Relaxed structures: P63/mmc Dy(10-11) on Fm-3m CaO(100)

3 cells of Dy(10-11) on 6 of CaO(100), with [2-1-1-3] along [011]; the film is strained by +2.7% and −3.2% in the plane and +0.2% along its normal. The learned potential PET-MAD placed the film on the substrate, for up to three pairs of terminations. DFT then relaxed up to 6 Å on each side of the interface, with the rest of the substrate held and the rest of the film rigid, and the same atoms of each slab alone.

The interface (Ca48Dy30O48), relaxed in r2SCAN+rVV10:
126
Lattice="-6.7783 0 0 -3.3892 -10.1675 0 0 0 44.8" pbc="T T F"
Ca -8.472 -8.476 7.09
Ca -5.083 -8.476 7.09
O -6.779 -6.781 7.121
O -3.39 -6.781 7.121
Ca -8.472 -5.087 7.09
Ca -5.083 -5.087 7.09
O -6.779 -3.392 7.121
O -3.39 -3.392 7.121
Ca -5.083 -1.698 7.09
Ca -1.694 -1.698 7.09
O -3.39 -0.003 7.121
O -0.001 -0.003 7.121
O -8.474 -8.473 9.466
O -5.085 -8.473 9.466
Ca -6.778 -6.779 9.456
Ca -3.389 -6.779 9.456
O -5.085 -5.084 9.466
O -1.695 -5.084 9.466
Ca -6.778 -3.39 9.456
Ca -3.389 -3.39 9.456
O -5.085 -1.695 9.466
O -1.695 -1.695 9.466
Ca -6.778 -0.001 9.456
Ca -3.389 -0.001 9.456
Ca -8.473 -8.473 11.848
Ca -5.084 -8.473 11.848
O -6.778 -6.778 11.848
O -3.389 -6.778 11.848
Ca -5.084 -5.084 11.848
Ca -1.695 -5.084 11.848
O -6.778 -3.389 11.848
O -3.389 -3.389 11.848
Ca -5.084 -1.695 11.848
Ca -1.695 -1.695 11.848
O -3.389 0 11.848
O 0 0 11.848
O -8.473 -8.473 14.244
O -5.084 -8.473 14.244
Ca -6.778 -6.778 14.244
Ca -3.389 -6.778 14.244
O -5.084 -5.084 14.244
O -1.695 -5.084 14.244
Ca -6.778 -3.389 14.244
Ca -3.389 -3.389 14.244
O -5.084 -1.695 14.244
O -1.695 -1.695 14.244
Ca -3.389 0 14.244
Ca 0 0 14.244
Ca -8.473 -8.473 16.641
Ca -5.084 -8.473 16.641
O -6.778 -6.778 16.641
O -3.389 -6.778 16.641
Ca -5.084 -5.084 16.641
Ca -1.695 -5.084 16.641
O -6.778 -3.389 16.641
O -3.389 -3.389 16.641
Ca -5.084 -1.695 16.641
Ca -1.695 -1.695 16.641
O -3.389 0 16.641
O 0 0 16.641
O -8.473 -8.473 19.038
O -5.084 -8.473 19.038
Ca -6.778 -6.778 19.038
Ca -3.389 -6.778 19.038
O -5.084 -5.084 19.038
O -1.695 -5.084 19.038
Ca -6.778 -3.389 19.038
Ca -3.389 -3.389 19.038
O -5.084 -1.695 19.038
O -1.695 -1.695 19.038
Ca -3.389 0 19.038
Ca 0 0 19.038
O -6.78 -10.165 21.427
O -3.398 -10.165 21.436
Ca -8.474 -8.473 21.427
Ca -5.08 -8.478 21.427
O -6.782 -6.781 21.43
O -3.385 -6.781 21.432
Ca -5.089 -5.089 21.417
Ca -1.698 -5.083 21.421
O -6.793 -3.391 21.426
O -3.393 -3.391 21.416
Ca -5.097 -1.692 21.411
Ca -1.702 -1.694 21.425
Ca -6.756 -6.779 23.787
Ca -3.381 -6.783 23.793
O -5.091 -5.091 23.812
Ca -6.775 -3.38 23.785
Ca -3.453 -3.385 23.761
O -5.123 -1.694 23.79
Ca -6.765 -0.013 23.816
Ca -3.421 -0.008 23.782
O -8.452 -8.475 23.866
O -5.063 -8.473 23.864
O -1.701 -5.082 23.876
O -1.734 -1.697 23.871
Dy -1.699 -5.047 26.227
Dy -4.973 -8.441 26.286
Dy -1.928 -1.704 26.272
Dy -8.284 -8.501 26.394
Dy -5.095 -5.064 26.398
Dy -5.236 -1.771 26.469
Dy -3.445 -9.941 28.727
Dy -2.868 -6.628 28.778
Dy -7.451 -3.206 28.8
Dy -6.231 -7.016 29.044
Dy -3.443 -0.29 29.076
Dy -4.143 -3.629 29.177
Dy -8.194 -8.379 31.473
Dy -7.065 -4.989 31.473
Dy -5.935 -1.6 31.473
Dy -4.845 -9.272 31.914
Dy -3.715 -5.883 31.914
Dy -2.586 -2.494 31.914
Dy -6.149 -7.101 34.285
Dy -5.019 -3.712 34.285
Dy -3.889 -0.323 34.285
Dy -2.807 -7.974 34.746
Dy -1.678 -4.584 34.746
Dy -0.548 -1.195 34.746
Dy -5.292 -9.225 36.949
Dy -4.162 -5.836 36.949
Dy -3.032 -2.446 36.949
Dy -8.708 -10.023 37.374
Dy -7.578 -6.633 37.374
Dy -6.449 -3.244 37.374

The strained slab of P63/mmc Dy(10-11) alone (Dy30), relaxed in r2SCAN+rVV10:
30
Lattice="-6.7783 0 0 -3.3892 -10.1675 0 0 0 25.6" pbc="T T F"
Dy -4.705 -7.713 7.278
Dy -3.576 -4.323 7.279
Dy -2.449 -0.932 7.282
Dy -8.058 -8.521 7.65
Dy -6.928 -5.133 7.648
Dy -5.799 -1.742 7.647
Dy -3.74 -9.773 9.842
Dy -2.609 -6.384 9.842
Dy -1.478 -2.995 9.841
Dy -6.073 -7.255 10.294
Dy -4.942 -3.866 10.294
Dy -3.816 -0.478 10.296
Dy -8.499 -8.47 12.587
Dy -7.369 -5.081 12.587
Dy -6.239 -1.692 12.587
Dy -5.149 -9.363 13.027
Dy -4.02 -5.974 13.027
Dy -2.89 -2.585 13.027
Dy -6.453 -7.193 15.399
Dy -5.323 -3.803 15.399
Dy -4.194 -0.414 15.399
Dy -3.111 -8.065 15.859
Dy -1.982 -4.676 15.859
Dy -0.852 -1.287 15.859
Dy -5.596 -9.316 18.063
Dy -4.466 -5.927 18.063
Dy -3.336 -2.538 18.063
Dy -9.012 -10.114 18.487
Dy -7.883 -6.725 18.487
Dy -6.753 -3.336 18.487
